Relaxed point defects in Na3Ca2SbS6 (C2/m)

Each is one defect in a periodic cell, named by the atoms that it adds and removes. Nearby atoms may have rearranged, and its site needn't be the most stable one. Unless it was free, the lattice is the bulk crystal's, which may come from another functional.

Na in place of one S atom (Ca8Na13S23Sb4, charge +3), loosely relaxed in r2SCAN:
48
Lattice="-5.7321 -5.9536 6.6064 -5.7321 5.9536 6.6064 -8.0069 -5.9536 -6.5912" pbc="T T T"
Ca -9.241 -3.798 -3.386
S -11.506 -7.768 -1.768
S -11.513 -4.143 -1.771
S -8.116 -1.815 -1.806
Na -10.33 -1.997 -0.064
Na -8.013 -5.976 -0.04
Na -3.351 -1.845 0.032
Na -6.631 -3.432 0.128
Na -10.916 -5.948 0.186
S -9.064 -7.762 1.7
S -9.058 -4.163 1.694
S -9.231 -0.001 1.675
S -5.549 -1.767 1.832
S -12.527 -10.165 1.857
S -12.913 -5.959 1.873
S -12.527 -1.743 1.86
S -2.416 -0.001 1.958
Sb -11.18 0 3.016
Ca -14.973 -2.16 3.22
Ca -11.472 -7.93 3.266
Sb -14.956 -5.959 3.311
Sb -8.033 -5.966 3.298
Ca -11.47 -3.986 3.26
Ca -4.601 -3.977 3.285
Ca -7.991 -2.006 3.285
Ca -7.993 2.001 3.287
Sb -4.54 -0.007 3.352
S -10.099 -5.956 4.721
S -6.999 -4.167 4.744
S -10.533 -1.73 4.713
S -6.652 -0.001 4.735
S -10.543 1.72 4.719
S -16.983 -5.953 4.769
S -13.846 -4.143 4.8
S -6.996 4.154 4.754
Na -12.494 -5.959 6.542
Na -16.055 -3.955 6.545
Na -5.809 -1.941 6.544
Na -5.812 1.937 6.549
Na -5.767 -5.954 6.571
Na -9.079 -4.116 6.635
Na -9.208 -0.003 6.569
Na -12.333 -2.545 6.716
S -11.734 -0.006 8.34
S -11.281 -4.195 8.445
S -7.975 -1.77 8.358
S -7.975 1.763 8.36
Ca -10.333 -1.978 9.894

Na in place of one S atom (Ca8Na13S23Sb4, charge -1), loosely relaxed in r2SCAN:
48
Lattice="-5.7321 -5.9536 6.6064 -5.7321 5.9536 6.6064 -8.0069 -5.9536 -6.5912" pbc="T T T"
Ca -9.283 -4.114 -3.508
S -7.852 -5.86 -1.869
S -11.607 -7.762 -1.839
S -11.499 -4.194 -1.828
Na -3.509 -1.951 -0.123
Na -10.271 -5.925 0.006
Na -10.913 -2.151 0.01
Na -6.716 -4.362 0.102
Na -8.105 -1.601 0.169
S -9.116 -3.777 1.405
S -9.038 -7.919 1.57
S -12.652 -5.922 1.643
S -5.745 -1.788 1.709
S -12.544 -10.056 1.836
S -2.584 -0.15 1.787
S -12.661 -1.741 1.879
S -9.419 0.018 1.86
Ca -11.271 -7.872 3.021
Sb -14.821 -5.992 3.225
Ca -11.427 -3.971 3.187
Sb -7.887 -6.013 3.299
Ca -4.594 -4.035 3.338
Sb -11.511 0.034 3.296
Sb -4.623 -0.023 3.282
Ca -8.021 2.039 3.259
Ca -14.919 -2.064 3.413
Ca -8.064 -2.058 3.358
S -10.28 -5.997 4.739
S -6.698 -0.001 4.704
S -10.484 1.889 4.747
S -10.464 -1.766 4.758
S -17.035 -5.98 4.91
S -13.729 -4.064 4.878
S -6.897 -4.034 4.888
S -6.933 4.051 4.87
Na -12.083 -5.393 6.492
Na -12.605 -1.931 6.542
Na -5.797 1.896 6.528
Na -15.969 -4.029 6.598
Na -9.086 -4.01 6.568
Na -5.767 -1.95 6.554
Na -9.184 -0.061 6.629
S -7.959 -1.97 8.273
S -11.408 -0.093 8.387
S -7.879 1.738 8.435
S -11.285 -4.074 8.512
Ca -10.231 -1.959 9.954
Na -11.427 0.034 13.111

Na in place of one S atom (Ca8Na13S23Sb4, charge -3), loosely relaxed in r2SCAN:
48
Lattice="-5.7321 -5.9536 6.6064 -5.7321 5.9536 6.6064 -8.0069 -5.9536 -6.5912" pbc="T T T"
Ca -9.263 -4.08 -3.548
S -7.973 -5.891 -1.907
S -11.564 -7.757 -1.815
S -11.477 -4.179 -1.804
Na -3.572 -1.935 -0.133
Na -10.24 -5.929 0
Na -6.725 -4.549 0.024
Na -7.631 -1.814 0.072
Na -10.646 -1.89 0.162
S -9.036 -3.806 1.381
S -9.029 -7.945 1.586
S -9.004 -0.03 1.577
S -12.638 -9.902 1.71
S -12.655 -5.935 1.661
S -12.737 -1.924 1.69
S -2.594 -0.084 1.746
S -5.604 -1.87 1.852
Ca -11.28 -7.92 3.047
Sb -14.817 -5.961 3.223
Ca -11.442 -3.944 3.193
Sb -7.921 -6.021 3.339
Ca -14.939 -2.012 3.266
Ca -8.067 -2.026 3.327
Sb -11.544 0.001 3.253
Sb -4.596 -0.02 3.321
Ca -8.066 1.977 3.282
Ca -4.596 -4.035 3.388
S -13.815 -3.942 4.762
S -6.677 -0.001 4.758
S -17.063 -5.96 4.915
S -10.549 -6.02 4.859
S -6.926 -4.058 4.896
S -10.368 -1.944 4.859
S -10.435 1.999 4.88
S -6.969 4.056 4.882
Na -9.211 -3.98 6.511
Na -12.638 -1.906 6.458
Na -12.448 -5.189 6.599
Na -15.974 -4.033 6.615
Na -5.775 -1.985 6.602
Na -9.203 -0.067 6.571
Na -5.732 1.957 6.584
S -8.025 -1.931 8.3
S -7.942 1.701 8.414
S -11.494 -0.119 8.468
S -11.278 -4.068 8.573
Ca -10.242 -1.969 10.018
Na -11.434 0.027 13.147

Na in place of one S atom (Ca8Na13S23Sb4, charge +2, atomic moments summing to 0.6 μB), relaxed in r2SCAN:
48
Lattice="-5.7321 -5.9536 6.6064 -5.7321 5.9536 6.6064 -8.0069 -5.9536 -6.5912" pbc="T T T"
Ca -9.211 -3.805 -3.447
S -11.471 -7.766 -1.789
S -11.471 -4.147 -1.791
S -8.128 -1.825 -1.809
Na -7.957 -5.963 -0.057
Na -10.335 -1.975 -0.032
Na -3.405 -1.902 -0.032
Na -6.606 -3.405 0.116
Na -10.889 -5.954 0.191
S -12.56 -10.058 1.737
S -9.038 -7.756 1.686
S -9.036 -4.162 1.687
S -12.563 -1.854 1.738
S -9.319 -0.002 1.775
S -12.9 -5.956 1.878
S -5.567 -1.761 1.852
S -2.436 -0.004 1.911
Sb -11.332 -0.004 3.12
Ca -14.946 -2.158 3.159
Ca -11.469 -7.963 3.259
Sb -14.95 -5.958 3.301
Sb -8.02 -5.961 3.293
Ca -11.469 -3.951 3.257
Ca -4.598 -3.973 3.29
Ca -8.019 -1.994 3.325
Ca -8.018 1.989 3.324
Sb -4.528 -0.004 3.354
S -10.101 -5.957 4.692
S -6.987 -4.17 4.747
S -16.977 -5.958 4.759
S -13.859 -4.137 4.797
S -10.452 -1.85 4.812
S -6.619 -0.002 4.76
S -10.45 1.84 4.813
S -6.986 4.162 4.751
Na -9.229 -0.008 6.55
Na -12.571 -5.957 6.582
Na -5.76 -5.954 6.581
Na -9.135 -4.058 6.574
Na -16.067 -3.985 6.573
Na -5.771 -1.974 6.572
Na -5.77 1.973 6.572
Na -12.335 -2.568 6.721
S -11.711 -0.004 8.349
S -7.986 -1.759 8.353
S -7.987 1.748 8.351
S -11.296 -4.202 8.461
Ca -10.333 -1.987 9.896

Na in place of one S atom (Ca8Na13S23Sb4, charge -2, atomic moments summing to 0.6 μB), relaxed in r2SCAN:
48
Lattice="-5.7321 -5.9536 6.6064 -5.7321 5.9536 6.6064 -8.0069 -5.9536 -6.5912" pbc="T T T"
Ca -9.271 -4.094 -3.542
S -7.917 -5.875 -1.909
S -11.577 -7.752 -1.826
S -11.474 -4.177 -1.809
Na -3.552 -1.946 -0.126
Na -10.256 -5.933 0.002
Na -6.723 -4.519 0.049
Na -10.719 -1.959 0.097
Na -7.787 -1.814 0.122
S -9.067 -3.819 1.417
S -9.027 -7.934 1.583
S -12.657 -5.929 1.65
S -9.174 -0.029 1.677
S -12.578 -9.978 1.754
S -12.686 -1.837 1.767
S -5.653 -1.837 1.801
S -2.593 -0.108 1.757
Ca -11.273 -7.888 3.035
Sb -14.834 -5.961 3.224
Ca -11.439 -3.966 3.193
Sb -7.918 -6.016 3.334
Ca -14.934 -2.022 3.313
Ca -8.052 -2.036 3.348
Sb -11.515 0.013 3.256
Sb -4.603 -0.016 3.308
Ca -8.04 2.003 3.275
Ca -4.604 -4.023 3.364
S -6.678 0.007 4.743
S -10.463 -6.006 4.837
S -13.789 -3.968 4.797
S -10.409 -1.851 4.796
S -10.456 1.94 4.802
S -17.057 -5.95 4.9
S -6.92 -4.048 4.903
S -6.958 4.047 4.888
Na -9.178 -4.001 6.534
Na -12.625 -1.921 6.489
Na -12.394 -5.269 6.591
Na -15.97 -4.021 6.597
Na -5.765 -1.968 6.581
Na -9.184 -0.065 6.6
Na -5.743 1.954 6.562
S -7.997 -1.944 8.289
S -7.921 1.726 8.413
S -11.277 -4.069 8.546
S -11.47 -0.113 8.453
Ca -10.24 -1.966 10.001
Na -11.436 0.024 13.126

Na in place of one Ca atom (Ca7Na13S24Sb4, charge -1), relaxed in r2SCAN:
48
Lattice="-5.7321 -5.9536 6.6064 -5.7321 5.9536 6.6064 -8.0069 -5.9536 -6.5912" pbc="T T T"
Na -8.007 -5.934 -6.566
Na -9.152 -3.954 -3.289
S -11.554 -7.764 -1.774
S -7.768 -5.972 -1.84
S -11.586 -4.16 -1.782
S -8.107 -1.765 -1.786
Na -13.745 -7.897 0.039
Na -10.295 -5.934 -0.02
Na -6.892 -4.024 -0.029
Na -10.291 -1.934 -0.017
Na -3.437 -1.94 0.013
S -12.45 -10.113 1.804
S -9.064 -7.754 1.811
S -9.053 -4.155 1.812
S -12.484 -1.813 1.797
S -5.637 -1.805 1.811
S -12.801 -5.946 1.853
S -9.368 -0.009 1.866
S -2.532 -0.019 1.854
Ca -11.488 -7.964 3.31
Sb -14.884 -5.984 3.315
Sb -8.017 -5.966 3.307
Ca -11.458 -3.953 3.312
Ca -4.576 -3.95 3.302
Ca -14.884 -1.952 3.315
Ca -8.016 -1.998 3.309
Sb -11.476 0.014 3.306
Sb -4.56 0.015 3.31
Ca -8.014 1.995 3.306
S -10.091 -5.955 4.755
S -16.972 -5.946 4.771
S -6.978 -4.156 4.801
S -13.856 -4.128 4.799
S -10.397 -1.804 4.804
S -6.666 -0.01 4.753
S -10.398 1.815 4.817
S -6.969 4.154 4.802
Na -12.611 -5.938 6.611
Na -16.031 -4.026 6.612
Na -9.135 -4.035 6.644
Na -12.593 -1.938 6.604
Na -9.155 0.013 6.612
Na -5.732 1.93 6.607
S -11.364 -4.14 8.403
S -7.923 -1.766 8.4
S -7.908 1.823 8.424
S -11.675 0.002 8.468
Ca -10.279 -2.012 9.908

Na in place of one Sb atom (Ca8Na13S24Sb3, charge -4), relaxed in r2SCAN:
48
Lattice="-5.7321 -5.9536 6.6064 -5.7321 5.9536 6.6064 -8.0069 -5.9536 -6.5912" pbc="T T T"
Ca -9.153 -3.836 -3.29
S -7.823 -5.956 -1.881
S -11.57 -7.771 -1.793
S -11.571 -4.136 -1.795
S -7.979 -2.046 -1.569
Na -10.29 -1.845 -0.097
Na -6.9 -3.998 -0.045
Na -13.755 -7.806 0.122
Na -10.382 -5.954 0.081
Na -13.755 -4.109 0.124
Na -3.406 -1.954 0.057
S -12.536 -5.956 1.733
S -12.475 -10.086 1.817
S -9.047 -7.765 1.848
S -9.045 -4.144 1.847
S -12.471 -1.817 1.823
S -5.652 -1.774 1.831
S -9.372 0.001 1.855
S -2.481 0.002 1.895
Na -14.89 -5.957 3.309
Sb -8.019 -5.955 3.308
Ca -4.493 -4.016 3.26
Ca -14.889 -2.118 3.318
Ca -8.019 -1.994 3.309
Sb -11.476 0.006 3.316
Sb -4.563 -0.001 3.3
Ca -8.018 1.994 3.31
Ca -11.547 -7.892 3.358
Ca -11.545 -4.019 3.358
S -10.076 -5.956 4.808
S -6.992 -4.144 4.769
S -10.389 -1.77 4.785
S -6.664 0 4.764
S -10.384 1.774 4.789
S -6.993 4.145 4.771
S -17.242 -5.953 4.899
S -13.709 -3.909 5.037
Na -16.023 -4.102 6.509
Na -19.396 -5.953 6.554
Na -12.685 -5.955 6.561
Na -12.633 -1.954 6.565
Na -9.138 -3.999 6.661
Na -9.09 0.002 6.666
S -8.061 -2.045 8.19
S -8.058 2.046 8.19
S -11.382 -4.181 8.439
S -11.694 0.002 8.414
Ca -10.227 -1.935 9.867

Na in place of one Sb atom (Ca8Na13S24Sb3, charge -3, atomic moments summing to 0.6 μB), relaxed in r2SCAN:
48
Lattice="-5.7321 -5.9536 6.6064 -5.7321 5.9536 6.6064 -8.0069 -5.9536 -6.5912" pbc="T T T"
Ca -9.155 -3.867 -3.29
S -7.809 -5.955 -1.882
S -11.573 -7.763 -1.784
S -11.573 -4.145 -1.786
S -7.977 -2.042 -1.598
Na -10.282 -1.864 -0.09
Na -6.893 -4.004 -0.041
Na -13.763 -7.823 0.116
Na -10.364 -5.954 0.075
Na -13.762 -4.09 0.119
Na -3.415 -1.948 0.054
S -12.55 -5.956 1.744
S -12.473 -10.097 1.81
S -9.047 -7.76 1.84
S -9.047 -4.147 1.839
S -12.471 -1.808 1.814
S -5.656 -1.772 1.828
S -9.371 0.001 1.847
S -2.497 0.002 1.896
Na -14.886 -5.956 3.31
Sb -8.019 -5.954 3.308
Ca -4.523 -3.989 3.26
Ca -14.889 -2.087 3.318
Ca -8.019 -1.994 3.309
Sb -11.462 0.004 3.312
Sb -4.578 -0.001 3.308
Ca -8.019 1.994 3.31
Ca -11.517 -7.917 3.356
Ca -11.516 -3.993 3.355
S -10.079 -5.955 4.796
S -6.99 -4.148 4.777
S -10.386 -1.77 4.789
S -6.667 0.001 4.773
S -10.382 1.773 4.793
S -6.991 4.148 4.779
S -17.224 -5.951 4.887
S -13.708 -3.913 5.007
Na -16.013 -4.084 6.517
Na -19.414 -5.953 6.56
Na -12.673 -5.955 6.555
Na -12.626 -1.95 6.567
Na -9.145 -4.004 6.658
Na -9.101 0 6.672
S -8.062 -2.042 8.218
S -8.06 2.042 8.217
S -11.386 -4.183 8.435
S -11.691 0.001 8.427
Ca -10.256 -1.962 9.867

Ca in place of one S atom (Ca9Na12S23Sb4, charge +2), loosely relaxed in r2SCAN:
48
Lattice="-5.7321 -5.9536 6.6064 -5.7321 5.9536 6.6064 -8.0069 -5.9536 -6.5912" pbc="T T T"
Ca -9.24 -3.816 -3.436
S -11.493 -7.746 -1.778
S -11.496 -4.152 -1.782
S -8.143 -1.825 -1.827
Na -10.351 -2.001 -0.091
Na -3.464 -1.899 -0.011
Na -10.614 -5.947 0.193
Na -6.933 -3.18 0.24
S -12.63 -9.983 1.556
S -12.633 -1.919 1.557
S -9.071 -4.142 1.75
S -9.07 -7.754 1.75
S -9.426 0.002 1.778
S -12.873 -5.95 1.878
S -5.622 -1.734 1.919
S -2.46 0.004 1.921
Sb -11.644 0.003 2.739
Ca -14.978 -2.136 3.167
Ca -11.478 -7.969 3.295
Sb -14.95 -5.951 3.279
Sb -8.09 -5.947 3.31
Ca -4.622 -3.956 3.306
Ca -11.475 -3.933 3.294
Ca -8.123 -1.982 3.422
Sb -4.558 0.003 3.377
Ca -8.12 1.989 3.419
S -16.973 -5.954 4.747
S -10.151 -5.953 4.712
S -7.02 4.174 4.746
S -7.021 -4.163 4.753
S -13.873 -4.124 4.779
S -6.669 0.004 4.794
S -10.456 -2.025 5.076
S -10.452 2.025 5.073
Ca -11.975 0 5.762
Na -12.499 -5.955 6.536
Na -5.884 -5.95 6.511
Na -16.081 -3.954 6.513
Na -8.87 -0.004 6.508
Na -9.199 -4.049 6.595
Na -5.754 -1.929 6.562
Na -5.755 1.938 6.562
Na -12.676 -2.78 6.843
S -7.979 -1.766 8.371
S -11.73 0.011 8.435
S -7.983 1.766 8.369
S -11.353 -4.214 8.523
Ca -10.358 -1.988 9.904

Ca in place of one S atom (Ca9Na12S23Sb4, charge +4), loosely relaxed in r2SCAN:
48
Lattice="-5.7321 -5.9536 6.6064 -5.7321 5.9536 6.6064 -8.0069 -5.9536 -6.5912" pbc="T T T"
Ca -9.237 -3.787 -3.422
S -11.471 -7.759 -1.758
S -11.477 -4.144 -1.764
S -8.124 -1.806 -1.832
Na -10.337 -1.976 -0.089
Ca -7.865 -5.956 0.022
Na -6.593 -3.153 0.002
Na -3.353 -1.839 0.056
Na -10.993 -5.949 0.176
S -9.026 -7.752 1.66
S -9.026 -4.152 1.659
S -9.225 0.004 1.677
S -12.529 -10.156 1.817
S -12.533 -1.747 1.816
S -12.932 -5.951 1.87
S -5.55 -1.75 1.872
S -2.414 0.004 1.952
Sb -11.204 0 2.966
Ca -11.491 -7.929 3.228
Ca -11.492 -3.971 3.229
Ca -14.972 -2.161 3.185
Sb -14.989 -5.95 3.283
Ca -4.577 -3.94 3.313
Ca -7.996 -1.975 3.308
Ca -7.994 1.982 3.307
Sb -8.002 -5.951 3.393
Sb -4.519 -0.004 3.371
S -10.108 -5.95 4.694
S -10.613 -1.702 4.718
S -10.61 1.707 4.713
S -16.989 -5.952 4.759
S -13.856 -4.141 4.775
S -7.005 -4.145 4.764
S -6.637 0.004 4.756
S -7.006 4.152 4.767
Na -16.07 -3.973 6.516
Na -5.803 -1.939 6.549
Na -9.175 0.003 6.527
Na -12.536 -5.952 6.562
Na -5.761 -5.95 6.57
Na -12.324 -2.804 6.614
Na -5.805 1.945 6.551
Na -9.079 -4.109 6.664
S -7.992 -1.762 8.339
S -7.992 1.768 8.339
S -11.668 0.007 8.417
S -11.276 -4.202 8.484
Ca -10.312 -2.003 9.918

Ca in place of one S atom (Ca9Na12S23Sb4, charge -2), loosely relaxed in r2SCAN:
48
Lattice="-5.7321 -5.9536 6.6064 -5.7321 5.9536 6.6064 -8.0069 -5.9536 -6.5912" pbc="T T T"
Ca -9.247 -3.799 -3.456
S -11.491 -7.737 -1.81
S -11.492 -4.17 -1.806
S -8.037 -2.147 -1.709
Na -10.302 -2.032 -0.118
Na -3.443 -1.944 -0.035
Na -10.523 -5.956 0.216
Na -6.888 -3.36 0.367
S -12.636 -1.918 1.544
S -12.635 -9.989 1.551
S -9.198 -7.943 1.68
S -9.192 -3.964 1.671
S -9.378 0.004 1.725
S -12.718 -5.951 1.759
S -5.61 -1.734 1.896
S -2.454 0.003 1.907
Sb -11.594 -0.002 2.661
Ca -14.982 -2.154 3.141
Sb -14.964 -5.955 3.239
Ca -11.483 -7.939 3.309
Ca -11.48 -3.963 3.305
Ca -4.628 -4.01 3.314
Sb -8.153 -5.951 3.358
Ca -8.107 -2.031 3.388
Sb -4.563 0.001 3.366
Ca -8.112 2.033 3.398
S -6.68 -0.001 4.755
S -17.18 -5.952 4.872
S -10.292 -5.952 4.852
S -6.935 -4.004 4.871
S -13.764 -3.791 4.896
S -6.936 4.008 4.874
S -10.359 -1.993 5.002
S -10.373 1.99 5.009
Ca -11.937 -0.011 5.642
Na -5.805 -5.949 6.404
Na -12.596 -5.949 6.451
Na -16.035 -3.915 6.486
Na -5.772 -1.938 6.545
Na -5.777 1.938 6.542
Na -9.176 -4.007 6.571
Na -8.938 -0.007 6.569
Na -12.633 -2.597 6.986
S -11.539 -0.004 8.238
S -8.033 -1.867 8.3
S -8.036 1.863 8.293
S -11.344 -4.216 8.506
Ca -10.36 -1.943 9.925

Ca in place of one S atom (Ca9Na12S23Sb4, charge -4), loosely relaxed in r2SCAN:
48
Lattice="-5.7321 -5.9536 6.6064 -5.7321 5.9536 6.6064 -8.0069 -5.9536 -6.5912" pbc="T T T"
Ca -9.265 -4.141 -3.589
S -7.89 -5.812 -1.845
S -11.421 -7.874 -1.66
S -11.259 -4.022 -1.704
Na -3.59 -1.975 -0.173
Na -10.128 -5.962 -0.049
Na -13.729 -0.072 0.024
Na -6.704 -4.126 0.147
Na -10.589 -2.19 0.286
Na -6.247 -0.014 0.857
S -12.65 -5.949 1.463
S -8.929 -0.106 1.546
S -9.028 -7.902 1.631
S -2.444 -0.093 1.589
S -12.663 -9.909 1.682
S -9.13 -4.055 1.698
S -12.71 -2.014 1.758
S -5.554 -2.23 1.878
Sb -14.81 -6.021 2.648
Ca -11.288 -8.024 3.018
Ca -14.959 -1.941 3.25
Sb -7.907 -5.991 3.295
Ca -11.549 -3.998 3.336
Ca -7.97 -2.09 3.296
Sb -11.531 -0.048 3.339
Ca -7.943 1.989 3.25
Ca -4.514 -4.076 3.543
Sb -4.527 -0.066 3.454
S -10.345 -1.967 4.825
S -6.84 -0.027 4.835
S -10.367 1.932 4.789
S -6.91 -4.092 4.949
S -13.833 -3.692 4.893
S -6.909 3.988 4.916
S -11.285 -6.258 4.996
S -16.91 -6.064 5.023
Ca -14.142 -6.136 5.54
Na -9.194 -0.018 6.395
Na -5.707 2.02 6.444
Na -9.279 -4.04 6.506
Na -5.748 -2.052 6.461
Na -12.51 -2.008 6.623
Na -16.087 -3.846 6.68
S -8.033 -1.908 8.184
S -8.011 1.774 8.272
S -11.288 -3.785 8.432
S -11.557 -0.038 8.548
Ca -10.246 -1.985 10.092

Ca in place of one S atom (Ca9Na12S23Sb4, charge +3, atomic moments summing to 0.6 μB), relaxed in r2SCAN:
48
Lattice="-5.7321 -5.9536 6.6064 -5.7321 5.9536 6.6064 -8.0069 -5.9536 -6.5912" pbc="T T T"
Ca -9.27 -3.796 -3.437
S -8.141 -1.804 -1.853
S -11.5 -7.753 -1.761
S -11.501 -4.147 -1.762
Na -10.361 -1.994 -0.102
Na -3.452 -1.896 0.012
Na -10.647 -5.949 0.185
Na -6.972 -3.078 0.211
S -12.582 -10.057 1.679
S -9.028 -7.736 1.713
S -9.026 -4.167 1.716
S -12.584 -1.842 1.681
S -9.308 0.002 1.741
S -12.893 -5.951 1.851
S -5.592 -1.738 1.912
S -2.458 0.002 1.924
Sb -11.417 0.004 2.845
Ca -15.003 -2.153 3.169
Ca -11.476 -7.935 3.254
Sb -8.044 -5.954 3.307
Sb -14.976 -5.949 3.26
Ca -11.476 -3.965 3.253
Ca -4.611 -3.952 3.329
Ca -8.071 -1.995 3.392
Sb -4.542 0.004 3.389
Ca -8.071 2.001 3.39
S -10.127 -5.95 4.707
S -16.971 -5.951 4.76
S -7.036 -4.158 4.778
S -13.871 -4.143 4.753
S -6.673 0.003 4.784
S -7.034 4.161 4.779
S -10.605 -1.859 4.934
S -10.607 1.862 4.932
Ca -12.259 0.001 5.925
Na -12.443 -5.952 6.502
Na -16.085 -3.957 6.506
Na -8.939 -0.002 6.5
Na -5.869 -5.952 6.55
Na -9.186 -4.05 6.619
Na -5.765 -1.933 6.566
Na -5.766 1.936 6.567
Na -12.705 -2.874 6.816
S -7.997 -1.766 8.347
S -7.999 1.771 8.345
S -11.325 -4.209 8.519
S -11.659 0.005 8.474
Ca -10.343 -1.994 9.934

Ca in place of one S atom (Ca9Na12S23Sb4, charge -3, atomic moments summing to 0.7 μB), loosely relaxed in r2SCAN:
48
Lattice="-5.7321 -5.9536 6.6064 -5.7321 5.9536 6.6064 -8.0069 -5.9536 -6.5912" pbc="T T T"
Ca -9.259 -3.802 -3.443
S -11.438 -7.822 -1.748
S -11.439 -4.083 -1.746
S -8.028 -2.115 -1.721
Na -10.312 -2.041 -0.135
Na -3.442 -1.933 -0.002
Na -10.533 -5.954 0.189
Na -6.921 -3.372 0.339
S -12.623 -9.979 1.556
S -12.625 -1.929 1.553
S -9.201 -7.936 1.683
S -9.197 -3.971 1.678
S -9.391 0.004 1.716
S -12.718 -5.952 1.761
S -5.655 -1.783 1.859
S -2.337 0.004 1.869
Sb -11.603 -0.002 2.662
Sb -14.977 -5.952 3.247
Ca -14.996 -2.152 3.156
Ca -11.482 -7.934 3.302
Ca -11.478 -3.969 3.3
Ca -4.631 -3.983 3.314
Sb -8.136 -5.952 3.36
Ca -8.083 -2.017 3.382
Sb -4.564 0.001 3.379
Ca -8.086 2.018 3.388
S -6.777 -0.001 4.802
S -17.197 -5.953 4.862
S -10.278 -5.952 4.85
S -6.939 -4.004 4.873
S -13.754 -3.825 4.885
S -6.943 4.005 4.875
S -10.366 -2.003 4.991
S -10.376 2.003 4.998
Ca -11.914 -0.006 5.639
Na -5.833 -5.955 6.432
Na -12.561 -5.952 6.485
Na -16.039 -3.909 6.466
Na -5.767 -1.926 6.527
Na -5.771 1.924 6.524
Na -9.174 -4.017 6.603
Na -8.936 -0.007 6.572
Na -12.661 -2.581 6.956
S -11.537 -0.002 8.231
S -8.036 -1.871 8.301
S -8.04 1.869 8.293
S -11.389 -4.169 8.468
Ca -10.366 -1.969 9.922

Ca in place of one Na atom (Ca9Na11S24Sb4, charge +1), loosely relaxed in r2SCAN:
48
Lattice="-5.7321 -5.9536 6.6064 -5.7321 5.9536 6.6064 -8.0069 -5.9536 -6.5912" pbc="T T T"
Ca -9.157 -3.973 -3.289
S -7.784 -5.95 -1.86
S -11.538 -7.771 -1.764
S -11.557 -4.162 -1.799
S -8.118 -1.8 -1.824
Na -10.264 -5.939 0.013
Na -6.869 -4.017 0.003
Na -10.294 -1.922 -0.003
Na -3.438 -1.926 0.005
Na -6.869 -0.009 -0.001
S -12.523 -10.043 1.748
S -9.045 -7.767 1.805
S -12.817 -5.978 1.819
S -9.035 -4.15 1.815
S -12.484 -1.785 1.803
S -5.62 -1.797 1.825
S -9.388 0.011 1.862
S -2.513 -0.013 1.858
Ca -11.441 -7.951 3.306
Sb -8.028 -5.974 3.285
Sb -14.892 -5.945 3.328
Ca -11.441 -3.957 3.284
Ca -4.576 -3.97 3.291
Ca -14.876 -2.001 3.305
Ca -8.03 -1.996 3.302
Sb -11.439 -0.018 3.32
Sb -4.574 0.004 3.288
Ca -8.025 1.995 3.325
S -16.961 -5.972 4.749
S -10.078 -5.945 4.746
S -13.821 -4.161 4.782
S -10.425 -1.809 4.799
S -6.651 -0.025 4.787
S -10.434 1.805 4.795
S -6.984 4.169 4.804
S -6.947 -4.091 4.856
Na -16.004 -4.039 6.599
Na -9.197 -4.04 6.615
Ca -5.73 -2.035 6.598
Na -12.596 -1.935 6.611
Na -9.216 0.013 6.603
Na -5.732 1.974 6.598
Na -5.727 5.936 6.597
S -11.375 -4.17 8.434
S -7.925 -1.814 8.376
S -7.907 1.787 8.407
S -11.68 0.007 8.469
Ca -10.326 -2.003 9.906

Ca in place of one Sb atom (Ca9Na12S24Sb3, charge -3), relaxed in r2SCAN:
48
Lattice="-5.7321 -5.9536 6.6064 -5.7321 5.9536 6.6064 -8.0069 -5.9536 -6.5912" pbc="T T T"
Ca -9.154 -3.885 -3.29
S -7.808 -5.956 -1.874
S -11.567 -7.764 -1.795
S -11.569 -4.143 -1.796
S -8.007 -2.002 -1.615
Na -6.909 -3.982 -0.053
Na -10.306 -1.876 -0.064
Na -13.74 -7.834 0.089
Na -10.39 -5.951 0.085
Na -13.742 -4.08 0.092
Na -3.397 -1.97 0.064
S -12.477 -10.094 1.82
S -9.05 -7.763 1.839
S -12.569 -5.955 1.754
S -9.047 -4.144 1.839
S -12.475 -1.811 1.825
S -5.65 -1.78 1.824
S -9.373 0 1.853
S -2.496 0.002 1.887
Ca -14.889 -5.953 3.317
Sb -8.019 -5.955 3.308
Ca -4.529 -3.994 3.267
Ca -14.89 -2.069 3.316
Ca -8.018 -1.994 3.31
Sb -11.465 0.004 3.316
Sb -4.574 -0.001 3.301
Ca -8.018 1.994 3.309
Ca -11.51 -7.913 3.352
Ca -11.508 -3.997 3.351
S -10.071 -5.955 4.803
S -6.988 -4.145 4.779
S -10.392 -1.779 4.791
S -6.663 0 4.765
S -10.388 1.78 4.795
S -6.99 4.144 4.779
S -17.209 -5.953 4.88
S -13.737 -3.95 4.99
Na -16.036 -4.073 6.543
Na -19.388 -5.956 6.552
Na -12.655 -5.952 6.576
Na -12.642 -1.97 6.555
Na -9.122 -0.002 6.649
Na -9.128 -3.982 6.671
S -8.032 -2.003 8.235
S -8.033 2.003 8.233
S -11.38 -4.174 8.432
S -11.697 0.001 8.419
Ca -10.262 -1.958 9.873
